Relaxed crystal structures

NaCu3V4O12 (Im-3), relaxed in r2SCAN:
{"group": "Im-3", "cell": {"a": 7.222}, "sites": [["Cu", "6b", 0, 0.5, 0.5], ["Na", "2a", 0, 0, 0], ["V", "8c", 0.25, 0.25, 0.25], ["O", "24g", 0, 0.186, 0.3028]]}

Cu3MnCr4O12 (Im-3), relaxed in r2SCAN:
{"group": "Im-3", "cell": {"a": 7.192}, "sites": [["Cu", "6b", 0, 0.5, 0.5], ["Mn", "2a", 0, 0, 0], ["Cr", "8c", 0.25, 0.25, 0.25], ["O", "24g", 0, 0.1743, 0.3065]]}

Cu3CoGe4O12 (Im-3), relaxed in r2SCAN:
{"group": "Im-3", "cell": {"a": 7.181}, "sites": [["Cu", "6b", 0, 0.5, 0.5], ["Co", "2a", 0, 0, 0], ["Ge", "8c", 0.25, 0.25, 0.25], ["O", "24g", 0, 0.1826, 0.2994]]}

CuCo3Ru4O12 (Im-3), relaxed in PBE+U:
{"group": "Im-3", "cell": {"a": 7.48}, "sites": [["Co", "6b", 0, 0.5, 0.5], ["Cu", "2a", 0, 0, 0], ["Ru", "8c", 0.25, 0.25, 0.25], ["O", "24g", 0, 0.1785, 0.311]]}

RbCu3V4O12 (Im-3), relaxed in r2SCAN:
{"group": "Im-3", "cell": {"a": 7.309}, "sites": [["Cu", "6b", 0, 0.5, 0.5], ["Rb", "2a", 0, 0, 0], ["V", "8c", 0.25, 0.25, 0.25], ["O", "24g", 0, 0.1912, 0.3076]]}

BiCu3Co4O12 (Im-3), relaxed in r2SCAN:
{"group": "Im-3", "cell": {"a": 7.126}, "sites": [["Cu", "6b", 0, 0.5, 0.5], ["Bi", "2a", 0, 0, 0], ["Co", "8c", 0.25, 0.25, 0.25], ["O", "24g", 0, 0.1764, 0.3086]]}
